Relaxed structures from a DFT study of SiMe3Cl adsorbed on bare β-Ga2O3(010)

They can include metastable forms and reference structures, such as a clean host or a free molecule. Learned potentials proposed many of the starting structures, and made any amorphous part.

A slab (C3ClGa48H9O72Si), relaxed in r2SCAN+rVV10 with the first 40 atoms held:
134
Lattice="11.595 0 0 -2.9132 11.8541 0 0 0 29" pbc="T T F"
O 1.456 0.069 5.014
O 7.253 0.069 5.014
O 1.499 3.641 5.036
O 7.296 3.641 5.036
O 4.134 3.983 5
O 9.931 3.983 5
O -1.263 7.878 5.001
O 4.535 7.878 5.001
O 1.372 8.219 5.035
O 7.17 8.219 5.035
O 1.415 11.791 5.014
O 7.213 11.791 5.014
Ga 1.415 1.8 5.404
Ga 7.213 1.8 5.404
Ga -0.049 4.481 5.366
Ga 5.748 4.481 5.366
Ga 2.92 7.38 5.366
Ga 8.718 7.38 5.366
Ga 1.456 10.06 5.404
Ga 7.253 10.06 5.404
Ga 4.34 0.983 6.488
Ga 10.137 0.983 6.488
Ga 3.006 4.064 6.47
Ga 8.803 4.064 6.47
Ga -0.135 7.796 6.471
Ga 5.663 7.796 6.471
Ga -1.469 10.877 6.488
Ga 4.329 10.877 6.488
O 0.099 5.854 6.574
O 5.896 5.854 6.574
O 2.772 6.006 6.574
O 8.57 6.006 6.574
O 0.068 2.008 6.723
O 5.866 2.008 6.723
O 2.818 2.07 6.684
O 8.616 2.07 6.684
O 0.053 9.79 6.684
O 5.85 9.79 6.684
O 2.803 9.852 6.723
O 8.6 9.852 6.723
O 4.293 0.016 8.109
O 10.087 0.005 8.089
O 1.558 3.876 8.125
O 7.358 3.877 8.127
O 4.184 4.072 8.051
O 9.984 4.069 8.059
O -1.316 7.788 8.06
O 4.486 7.793 8.055
O 1.308 7.984 8.123
O 7.113 7.985 8.129
O -1.42 11.852 8.089
O 4.379 11.851 8.093
Ga 1.328 1.904 8.248
Ga 7.122 1.903 8.24
Ga 0.008 4.921 8.194
Ga 5.803 4.917 8.191
Ga 2.864 6.949 8.189
Ga 8.662 6.936 8.196
Ga 1.543 9.962 8.244
Ga 7.345 9.954 8.246
Ga 3 4.028 9.539
Ga 8.801 4.019 9.549
Ga -0.129 7.833 9.548
Ga 5.669 7.838 9.545
Ga 4.314 1.006 9.65
Ga 10.119 1.01 9.602
Ga -1.445 10.847 9.602
Ga 4.347 10.85 9.611
O 0.147 1.85 9.743
O 5.933 1.864 9.726
O 2.765 2.049 9.673
O 8.563 2.054 9.67
O 0.025 5.925 9.711
O 2.823 5.937 9.694
O 5.857 5.936 9.695
O 8.644 5.927 9.712
O 0.105 9.799 9.669
O 5.902 9.809 9.678
O 2.737 9.984 9.732
O 8.525 10.007 9.742
O 4.265 3.969 11.03
O 1.513 3.865 11.098
O 7.308 3.866 11.113
O 10.061 3.905 11.082
O -1.386 7.943 11.081
O 4.418 7.91 11.064
O 1.366 7.981 11.112
O 7.17 7.999 11.112
O 10.014 0.088 11.23
O -1.344 11.767 11.228
O 4.426 11.798 11.231
O 4.248 0.038 11.255
Ga 1.346 1.866 11.333
Ga 7.063 1.889 11.307
Ga -0.006 4.937 11.308
Ga 5.789 4.963 11.296
Ga 2.89 6.891 11.306
Ga 8.686 6.912 11.309
Ga 1.578 9.962 11.325
Ga 7.352 9.996 11.334
Ga 10.171 1.491 12.404
Ga 2.942 4.114 12.359
Ga 8.71 4.137 12.389
Ga -0.035 7.71 12.389
Ga 5.76 7.724 12.378
Ga -1.491 10.374 12.412
Ga 4.317 10.441 12.459
Ga 4.343 1.274 12.619
O 2.84 2.288 12.707
O 0.197 1.951 12.794
O 5.944 1.981 12.768
O 8.623 2.311 12.809
O 2.879 5.842 12.78
O 8.676 5.866 12.786
O -0.005 5.982 12.786
O 5.811 5.994 12.786
O 0.052 9.541 12.786
O 5.851 9.558 12.761
O 2.717 9.856 12.783
O 8.483 9.914 12.804
H 7.325 0.465 13.967
Cl 4.078 0.187 14.781
H 6.038 2.987 14.9
H 4.177 10.733 14.872
C 4.359 11.809 14.939
H 8.228 0.106 15.447
Si 5.865 0.75 15.858
C 5.928 2.591 15.911
H 5.032 3.01 16.37
H 6.792 2.909 16.503
H 2.54 10.727 17.41
C 2.661 11.807 17.506
H 4.685 0.357 17.992
H 6.43 0.141 18.16

A slab (C3ClGa48H9O72Si), relaxed in r2SCAN+rVV10 with the first 40 atoms held:
134
Lattice="11.595 0 0 -2.9132 11.8541 0 0 0 29" pbc="T T F"
O 1.456 0.069 5.014
O 7.253 0.069 5.014
O 1.499 3.641 5.036
O 7.296 3.641 5.036
O 4.134 3.983 5
O 9.931 3.983 5
O -1.263 7.878 5.001
O 4.535 7.878 5.001
O 1.372 8.219 5.035
O 7.17 8.219 5.035
O 1.415 11.791 5.014
O 7.213 11.791 5.014
Ga 1.415 1.8 5.404
Ga 7.213 1.8 5.404
Ga -0.049 4.481 5.366
Ga 5.748 4.481 5.366
Ga 2.92 7.38 5.366
Ga 8.718 7.38 5.366
Ga 1.456 10.06 5.404
Ga 7.253 10.06 5.404
Ga 4.34 0.983 6.488
Ga 10.137 0.983 6.488
Ga 3.006 4.064 6.47
Ga 8.803 4.064 6.47
Ga -0.135 7.796 6.471
Ga 5.663 7.796 6.471
Ga -1.469 10.877 6.488
Ga 4.329 10.877 6.488
O 0.099 5.854 6.574
O 5.896 5.854 6.574
O 2.772 6.006 6.574
O 8.57 6.006 6.574
O 0.068 2.008 6.723
O 5.866 2.008 6.723
O 2.818 2.07 6.684
O 8.616 2.07 6.684
O 0.053 9.79 6.684
O 5.85 9.79 6.684
O 2.803 9.852 6.723
O 8.6 9.852 6.723
O 4.185 4.074 8.049
O 4.294 0.016 8.109
O 7.293 0 8.089
O 10.09 0.001 8.086
O 1.559 3.877 8.121
O 7.354 3.879 8.129
O 9.982 4.072 8.058
O -1.318 7.786 8.059
O 4.484 7.794 8.058
O 1.306 7.984 8.123
O 7.111 7.984 8.131
O -1.42 11.849 8.091
Ga 1.33 1.902 8.245
Ga 7.122 1.906 8.248
Ga 0.006 4.92 8.193
Ga 5.802 4.923 8.194
Ga 2.862 6.949 8.189
Ga 8.659 6.933 8.197
Ga 1.544 9.962 8.244
Ga 7.345 9.952 8.246
Ga 2.998 4.03 9.534
Ga 8.799 4.013 9.549
Ga -0.133 7.829 9.546
Ga 5.663 7.843 9.549
Ga 4.316 1.012 9.648
Ga 10.119 1.013 9.594
Ga -1.446 10.845 9.606
Ga 4.346 10.855 9.605
O 0.148 1.853 9.739
O 5.94 1.854 9.739
O 2.765 2.051 9.668
O 8.569 2.055 9.658
O 0.028 5.923 9.71
O 2.826 5.94 9.697
O 5.851 5.943 9.7
O 8.636 5.923 9.711
O 0.104 9.794 9.672
O 5.899 9.808 9.678
O 2.738 9.979 9.733
O 8.526 10 9.743
O 4.267 3.967 11.019
O 1.511 3.865 11.095
O 7.299 3.858 11.115
O 10.057 3.906 11.083
O -1.389 7.929 11.075
O 4.41 7.927 11.083
O 1.369 7.98 11.12
O 7.169 8.002 11.121
O 4.232 0.03 11.239
O 10.019 0.084 11.22
O -1.352 11.771 11.23
O 4.428 11.785 11.233
Ga 1.344 1.868 11.323
Ga 7.048 1.875 11.348
Ga -0.009 4.935 11.308
Ga 5.789 4.961 11.298
Ga 2.89 6.888 11.312
Ga 8.682 6.905 11.307
Ga 1.561 9.96 11.319
Ga 7.357 9.998 11.333
Ga 2.951 4.105 12.348
Ga 10.157 1.481 12.397
Ga 8.7 4.131 12.387
Ga -0.043 7.704 12.387
Ga 5.765 7.722 12.39
Ga -1.492 10.393 12.433
Ga 4.297 10.392 12.417
Ga 4.329 1.232 12.63
O 2.83 2.281 12.698
O 0.183 1.952 12.785
O 5.913 1.97 12.788
O 8.608 2.299 12.786
O 2.88 5.831 12.783
O 8.671 5.861 12.785
O -0.003 5.977 12.788
O 5.805 5.992 12.787
O 0.041 9.533 12.779
O 5.843 9.56 12.774
O 2.684 9.899 12.803
O 8.481 9.925 12.81
H 5.013 3.086 14.639
Cl 3.868 0.106 14.695
H 1.142 2.069 14.793
H 3.574 4.075 14.989
C 4.244 3.308 15.386
C 1.468 1.922 15.827
Si 3.303 1.806 15.951
H 0.991 1.021 16.218
H 4.757 3.753 16.243
H 1.122 2.773 16.422
H 4.974 1.067 17.617
C 3.892 1.201 17.604
H 3.423 0.254 17.876
H 3.635 1.936 18.371

A slab (C3ClGa48H9O72Si), relaxed in r2SCAN+rVV10 with the first 40 atoms held:
134
Lattice="11.595 0 0 -2.9132 11.8541 0 0 0 29" pbc="T T F"
O 1.456 0.069 5.014
O 7.253 0.069 5.014
O 1.499 3.641 5.036
O 7.296 3.641 5.036
O 4.134 3.983 5
O 9.931 3.983 5
O -1.263 7.878 5.001
O 4.535 7.878 5.001
O 1.372 8.219 5.035
O 7.17 8.219 5.035
O 1.415 11.791 5.014
O 7.213 11.791 5.014
Ga 1.415 1.8 5.404
Ga 7.213 1.8 5.404
Ga -0.049 4.481 5.366
Ga 5.748 4.481 5.366
Ga 2.92 7.38 5.366
Ga 8.718 7.38 5.366
Ga 1.456 10.06 5.404
Ga 7.253 10.06 5.404
Ga 4.34 0.983 6.488
Ga 10.137 0.983 6.488
Ga 3.006 4.064 6.47
Ga 8.803 4.064 6.47
Ga -0.135 7.796 6.471
Ga 5.663 7.796 6.471
Ga -1.469 10.877 6.488
Ga 4.329 10.877 6.488
O 0.099 5.854 6.574
O 5.896 5.854 6.574
O 2.772 6.006 6.574
O 8.57 6.006 6.574
O 0.068 2.008 6.723
O 5.866 2.008 6.723
O 2.818 2.07 6.684
O 8.616 2.07 6.684
O 0.053 9.79 6.684
O 5.85 9.79 6.684
O 2.803 9.852 6.723
O 8.6 9.852 6.723
O -1.315 7.785 8.05
O 4.29 0.011 8.091
O 7.289 0.004 8.087
O 10.085 0.006 8.089
O 1.565 3.875 8.124
O 7.354 3.875 8.131
O 4.188 4.073 8.059
O 9.981 4.066 8.058
O 4.483 7.788 8.059
O 1.311 7.982 8.121
O 7.11 7.981 8.129
O -1.423 11.844 8.11
Ga 1.327 1.897 8.245
Ga 7.12 1.908 8.246
Ga 0.008 4.91 8.189
Ga 5.806 4.926 8.197
Ga 2.864 6.939 8.194
Ga 8.662 6.937 8.194
Ga 1.54 9.957 8.245
Ga 7.344 9.954 8.246
Ga 3.003 4.029 9.546
Ga 8.801 4.017 9.549
Ga -0.128 7.829 9.534
Ga 5.666 7.845 9.55
Ga 4.316 1.015 9.605
Ga 10.119 1.006 9.604
Ga -1.447 10.848 9.649
Ga 4.345 10.847 9.596
O 0.132 1.88 9.734
O 5.939 1.86 9.742
O 2.766 2.066 9.672
O 8.565 2.052 9.678
O 0.044 5.919 9.697
O 2.841 5.935 9.711
O 5.827 5.935 9.711
O 8.613 5.917 9.7
O 0.105 9.809 9.667
O 5.897 9.805 9.661
O 2.722 10.007 9.74
O 8.525 10.005 9.737
O -1.399 7.891 11.018
O 1.5 3.877 11.123
O 4.257 3.928 11.077
O 7.296 3.858 11.122
O 10.054 3.933 11.083
O 1.358 7.994 11.095
O 4.405 7.952 11.082
O 7.162 8 11.114
O 4.222 0.09 11.23
O 10.034 0.075 11.23
O -1.363 11.829 11.241
O 4.444 11.775 11.222
Ga 1.307 1.897 11.321
Ga 7.108 1.862 11.333
Ga -0.02 4.972 11.312
Ga 5.782 4.954 11.308
Ga 2.877 6.922 11.308
Ga 8.673 6.899 11.297
Ga 1.523 9.992 11.324
Ga 7.409 9.985 11.341
Ga -0.084 7.755 12.346
Ga 4.362 1.467 12.432
Ga 10.167 1.465 12.418
Ga 8.7 4.137 12.39
Ga 2.911 4.152 12.39
Ga 5.76 7.728 12.387
Ga 4.303 10.379 12.401
Ga -1.466 10.626 12.631
O 0.034 9.579 12.692
O 5.985 1.937 12.809
O 0.186 1.953 12.807
O 2.828 2.323 12.783
O 8.622 2.299 12.774
O 2.872 5.881 12.789
O 8.66 5.868 12.788
O -0.011 6.029 12.782
O 5.793 5.999 12.785
O 5.851 9.56 12.786
O 2.68 9.911 12.789
O 8.544 9.889 12.779
H 9.387 8.718 14.541
Cl -1.025 11.684 14.739
H 1.673 9.706 14.789
H -0.802 7.681 14.897
C -1.46 8.458 15.298
C 1.332 9.775 15.826
Si -0.502 9.92 15.932
H 9.592 8.001 16.129
H 1.823 10.628 16.298
H 1.649 8.869 16.352
C -1.107 10.456 17.604
H -2.189 10.599 17.606
H -0.635 11.383 17.929
H -0.869 9.68 18.337

A slab (C3ClGa48H9O72Si), relaxed in r2SCAN+rVV10 with the first 40 atoms held:
134
Lattice="11.595 0 0 -2.9132 11.8541 0 0 0 29" pbc="T T F"
O 1.456 0.069 5.014
O 7.253 0.069 5.014
O 1.499 3.641 5.036
O 7.296 3.641 5.036
O 4.134 3.983 5
O 9.931 3.983 5
O -1.263 7.878 5.001
O 4.535 7.878 5.001
O 1.372 8.219 5.035
O 7.17 8.219 5.035
O 1.415 11.791 5.014
O 7.213 11.791 5.014
Ga 1.415 1.8 5.404
Ga 7.213 1.8 5.404
Ga -0.049 4.481 5.366
Ga 5.748 4.481 5.366
Ga 2.92 7.38 5.366
Ga 8.718 7.38 5.366
Ga 1.456 10.06 5.404
Ga 7.253 10.06 5.404
Ga 4.34 0.983 6.488
Ga 10.137 0.983 6.488
Ga 3.006 4.064 6.47
Ga 8.803 4.064 6.47
Ga -0.135 7.796 6.471
Ga 5.663 7.796 6.471
Ga -1.469 10.877 6.488
Ga 4.329 10.877 6.488
O 0.099 5.854 6.574
O 5.896 5.854 6.574
O 2.772 6.006 6.574
O 8.57 6.006 6.574
O 0.068 2.008 6.723
O 5.866 2.008 6.723
O 2.818 2.07 6.684
O 8.616 2.07 6.684
O 0.053 9.79 6.684
O 5.85 9.79 6.684
O 2.803 9.852 6.723
O 8.6 9.852 6.723
O 4.29 0.011 8.092
O 7.291 0.002 8.089
O 10.087 0.006 8.089
O 1.565 3.875 8.123
O 7.354 3.875 8.129
O 4.189 4.072 8.058
O 9.982 4.066 8.055
O -1.314 7.787 8.052
O 4.482 7.789 8.058
O 1.312 7.984 8.123
O 7.11 7.982 8.129
O -1.423 11.844 8.109
Ga 1.328 1.897 8.242
Ga 7.12 1.906 8.246
Ga 0.008 4.911 8.188
Ga 5.806 4.926 8.196
Ga 2.863 6.94 8.194
Ga 8.664 6.939 8.193
Ga 1.542 9.957 8.248
Ga 7.345 9.954 8.246
Ga 3.003 4.03 9.545
Ga 8.8 4.019 9.544
Ga -0.128 7.833 9.541
Ga 5.665 7.845 9.549
Ga 4.316 1.011 9.608
Ga 10.118 1.01 9.602
Ga -1.445 10.849 9.649
Ga 4.347 10.848 9.601
O 0.133 1.878 9.73
O 5.938 1.858 9.741
O 2.765 2.063 9.674
O 8.564 2.052 9.675
O 0.046 5.922 9.693
O 2.844 5.936 9.71
O 5.829 5.936 9.71
O 8.614 5.92 9.699
O 0.106 9.809 9.67
O 5.899 9.805 9.663
O 2.722 10.011 9.744
O 8.53 9.999 9.736
O -1.393 7.889 11.032
O 1.502 3.876 11.117
O 4.26 3.926 11.073
O 7.295 3.857 11.116
O 10.054 3.935 11.071
O 1.359 7.993 11.098
O 4.41 7.952 11.08
O 7.168 8.001 11.12
O 4.218 0.093 11.236
O 10.033 0.067 11.222
O -1.366 11.823 11.247
O 4.447 11.78 11.227
Ga 1.307 1.895 11.312
Ga 7.102 1.865 11.332
Ga -0.02 4.97 11.303
Ga 5.783 4.955 11.307
Ga 2.88 6.926 11.307
Ga 8.678 6.896 11.3
Ga 1.527 9.992 11.336
Ga 7.408 9.978 11.332
Ga 10.152 1.43 12.433
Ga 4.357 1.473 12.436
Ga 8.704 4.135 12.379
Ga 2.915 4.158 12.383
Ga -0.071 7.745 12.362
Ga 5.762 7.73 12.391
Ga 4.299 10.382 12.409
Ga -1.464 10.601 12.627
O 0.034 9.572 12.698
O 5.98 1.946 12.809
O 0.173 1.959 12.786
O 2.823 2.334 12.791
O 8.621 2.303 12.773
O 2.875 5.883 12.786
O 8.659 5.861 12.785
O -0.007 6.014 12.781
O 5.792 5.999 12.784
O 5.851 9.562 12.79
O 2.68 9.911 12.794
O 8.524 9.923 12.796
H 7.61 11.412 14.125
Cl -0.914 11.668 14.74
H 9.707 1.061 14.784
H 0.659 2.938 14.8
C 10.341 0.193 15.005
H 6.853 11.42 15.692
Si 0.344 0.735 15.802
C 0.686 2.547 15.816
H 1.659 2.758 16.262
H -0.076 3.058 16.414
H -2.495 10.727 17.426
C -2.378 11.811 17.476
H 1.509 0.179 17.915
H 11.36 0.348 18.148

A slab (C3ClGa48H9O72Si), relaxed in r2SCAN+rVV10 with the first 40 atoms held:
134
Lattice="11.595 0 0 -2.9132 11.8541 0 0 0 29" pbc="T T F"
O 1.456 0.069 5.014
O 7.253 0.069 5.014
O 1.499 3.641 5.036
O 7.296 3.641 5.036
O 4.134 3.983 5
O 9.931 3.983 5
O -1.263 7.878 5.001
O 4.535 7.878 5.001
O 1.372 8.219 5.035
O 7.17 8.219 5.035
O 1.415 11.791 5.014
O 7.213 11.791 5.014
Ga 1.415 1.8 5.404
Ga 7.213 1.8 5.404
Ga -0.049 4.481 5.366
Ga 5.748 4.481 5.366
Ga 2.92 7.38 5.366
Ga 8.718 7.38 5.366
Ga 1.456 10.06 5.404
Ga 7.253 10.06 5.404
Ga 4.34 0.983 6.488
Ga 10.137 0.983 6.488
Ga 3.006 4.064 6.47
Ga 8.803 4.064 6.47
Ga -0.135 7.796 6.471
Ga 5.663 7.796 6.471
Ga -1.469 10.877 6.488
Ga 4.329 10.877 6.488
O 0.099 5.854 6.574
O 5.896 5.854 6.574
O 2.772 6.006 6.574
O 8.57 6.006 6.574
O 0.068 2.008 6.723
O 5.866 2.008 6.723
O 2.818 2.07 6.684
O 8.616 2.07 6.684
O 0.053 9.79 6.684
O 5.85 9.79 6.684
O 2.803 9.852 6.723
O 8.6 9.852 6.723
O 9.994 4.114 8.047
O -1.313 7.78 8.046
O 1.486 0.005 8.091
O 10.09 0.001 8.098
O 7.376 3.897 8.085
O 4.182 4.091 8.054
O 4.475 7.768 8.102
O 7.082 7.975 8.14
O 1.398 11.836 8.068
O 4.384 11.82 8.121
Ga 7.146 1.888 8.209
O 1.54 3.89 8.152
Ga 5.816 4.913 8.174
Ga 0.011 4.96 8.211
Ga 2.866 6.891 8.231
Ga 8.648 6.962 8.182
O 1.332 7.971 8.163
Ga 7.332 9.946 8.21
Ga 1.309 1.907 8.274
Ga 1.581 9.938 8.274
Ga 4.323 1.04 9.536
Ga 3.003 3.963 9.539
Ga 8.804 4.08 9.514
Ga -0.164 7.878 9.545
Ga 10.086 1.009 9.629
O 2.781 2.064 9.572
O 8.578 2.098 9.596
Ga 5.634 7.803 9.624
Ga -1.405 10.871 9.613
O 5.916 1.949 9.672
O 5.789 5.886 9.708
O 0.084 5.986 9.723
O 8.596 5.992 9.713
O 0.113 9.799 9.657
O 5.931 9.759 9.706
O 8.601 9.915 9.651
Ga 4.384 10.823 9.68
O 0.11 1.846 9.769
O 2.844 5.874 9.772
O 2.761 9.988 9.777
O 7.297 3.881 11.022
O 10.046 4.033 11.005
O 4.193 0.117 11.149
O 7.405 0.073 11.134
O 4.22 3.702 11.145
O -1.389 7.961 11.095
Ga 7.454 9.942 11.149
Ga 7.194 1.96 11.158
O 1.373 3.755 11.249
Ga 5.714 4.828 11.236
O 4.479 7.832 11.198
O 7.09 11.815 11.152
Ga -0.031 5.011 11.325
Ga 8.671 6.929 11.34
O 7.095 7.998 11.275
O 1.454 8.09 11.255
O -1.411 11.794 11.25
Ga 2.894 6.898 11.369
Ga 1.711 10.052 11.421
Ga 0.972 1.819 11.504
Ga 4.277 1.528 12.32
Ga 8.725 4.142 12.338
Ga 2.821 4.067 12.436
Ga -0.029 7.795 12.418
Ga -1.557 10.423 12.473
O 8.563 2.333 12.569
Ga 5.723 7.435 12.575
Ga 9.82 0.979 12.707
O 6.011 1.546 12.79
O 5.805 5.674 12.784
O 2.883 5.794 12.795
O 8.675 5.858 12.79
O 0.018 6.059 12.793
O 0.007 9.62 12.83
O 8.382 9.935 12.755
O -0.136 1.655 12.944
O 2.752 2.257 12.905
O 2.797 10.258 12.883
Ga 3.919 11.618 12.87
O 5.602 11.834 13.763
Cl 5.589 8.667 14.294
H 9.585 2.479 15.35
H 7.817 2.584 15.312
Si 8.553 0.22 15.451
H 8.05 11.698 15.608
H 6.097 0.147 15.716
C 8.662 2.054 15.756
H 3.856 10.364 15.783
H 7.192 10.185 15.909
C 7.174 11.258 16.094
C 4.025 11.401 16.078
H 8.666 2.258 16.831
H 3.993 11.45 17.169
H 7.278 11.434 17.168

A slab (C3ClGa48H9O72Si), relaxed in r2SCAN+rVV10 with the first 40 atoms held:
134
Lattice="11.595 0 0 -2.9132 11.8541 0 0 0 29" pbc="T T F"
O 1.456 0.069 5.014
O 7.253 0.069 5.014
O 1.499 3.641 5.036
O 7.296 3.641 5.036
O 4.134 3.983 5
O 9.931 3.983 5
O -1.263 7.878 5.001
O 4.535 7.878 5.001
O 1.372 8.219 5.035
O 7.17 8.219 5.035
O 1.415 11.791 5.014
O 7.213 11.791 5.014
Ga 1.415 1.8 5.404
Ga 7.213 1.8 5.404
Ga -0.049 4.481 5.366
Ga 5.748 4.481 5.366
Ga 2.92 7.38 5.366
Ga 8.718 7.38 5.366
Ga 1.456 10.06 5.404
Ga 7.253 10.06 5.404
Ga 4.34 0.983 6.488
Ga 10.137 0.983 6.488
Ga 3.006 4.064 6.47
Ga 8.803 4.064 6.47
Ga -0.135 7.796 6.471
Ga 5.663 7.796 6.471
Ga -1.469 10.877 6.488
Ga 4.329 10.877 6.488
O 0.099 5.854 6.574
O 5.896 5.854 6.574
O 2.772 6.006 6.574
O 8.57 6.006 6.574
O 0.068 2.008 6.723
O 5.866 2.008 6.723
O 2.818 2.07 6.684
O 8.616 2.07 6.684
O 0.053 9.79 6.684
O 5.85 9.79 6.684
O 2.803 9.852 6.723
O 8.6 9.852 6.723
O 4.201 4.074 8.048
O 9.996 4.053 8.039
O -1.321 7.779 8.047
O 4.483 7.787 8.049
O 4.302 0.033 8.122
O 7.283 0.007 8.095
O 10.084 0.002 8.085
O 1.574 3.873 8.106
O 1.304 7.984 8.107
O 7.12 7.985 8.139
O -1.423 11.837 8.113
Ga 1.335 1.888 8.243
Ga 7.101 1.903 8.249
O 7.348 3.868 8.152
Ga 0.023 4.906 8.178
Ga 5.807 4.94 8.201
Ga 8.662 6.93 8.199
Ga 2.857 6.953 8.183
Ga 1.535 9.973 8.248
Ga 7.353 9.955 8.264
Ga 3.005 4.035 9.524
Ga 8.832 3.998 9.516
Ga -0.125 7.825 9.525
Ga 5.657 7.874 9.538
Ga 10.122 0.999 9.595
O 5.884 9.803 9.636
Ga 4.343 10.842 9.602
Ga 4.299 1.014 9.675
O 0.127 1.881 9.728
O 8.557 2.05 9.676
O 2.765 2.069 9.66
O 0.026 5.907 9.684
O 2.852 5.945 9.69
O 8.599 5.885 9.696
O 5.861 5.969 9.706
O 0.111 9.799 9.655
O 2.732 9.983 9.737
Ga -1.426 10.854 9.667
O 5.934 1.845 9.781
O 8.54 10.017 9.761
O 4.263 3.986 11.022
O -1.387 7.858 11.005
O 1.494 3.896 11.074
O 10.023 3.909 11.073
O 1.379 7.954 11.067
O 4.44 7.954 11.094
O 10.02 0.046 11.21
O 7.2 3.798 11.223
O 7.227 8.035 11.16
O 4.418 11.781 11.247
O -1.321 11.852 11.245
O 4.278 0.041 11.27
Ga 7.1 1.835 11.305
Ga 1.313 1.922 11.317
Ga -0.036 4.948 11.293
Ga 5.763 4.998 11.296
Ga 2.907 6.915 11.296
Ga 8.693 6.873 11.291
Ga 1.557 9.931 11.332
Ga 7.525 9.993 11.421
Ga 2.926 4.164 12.333
Ga -0.064 7.703 12.334
Ga 10.161 1.417 12.398
Ga 8.674 4.106 12.379
Ga 5.805 7.75 12.395
Ga 4.34 10.365 12.426
O 0.065 9.507 12.623
O 8.563 2.214 12.695
O 2.817 2.364 12.665
Ga -1.334 10.683 12.701
Ga 4.087 1.082 12.753
O 0.141 2.012 12.777
O 8.662 5.837 12.77
O 2.899 5.879 12.778
O -0.011 5.982 12.771
O 5.815 6.017 12.794
O 5.909 9.579 12.796
O 2.718 9.892 12.799
O 8.63 10.049 12.881
O 5.81 1.77 13.015
H 6.92 4.447 14.166
Cl -0.077 11.815 14.343
H 8.171 0.335 14.494
Si 6.341 2.036 14.611
H 8.343 3.549 14.811
C 7.255 3.65 14.845
H 3.713 11.489 15.045
C 7.287 0.507 15.114
H 4.061 2.843 15.309
C 4.838 2.188 15.713
H 7.027 4.038 15.842
H 4.375 1.237 15.972
H 7.633 0.56 16.15
H 5.175 2.644 16.648
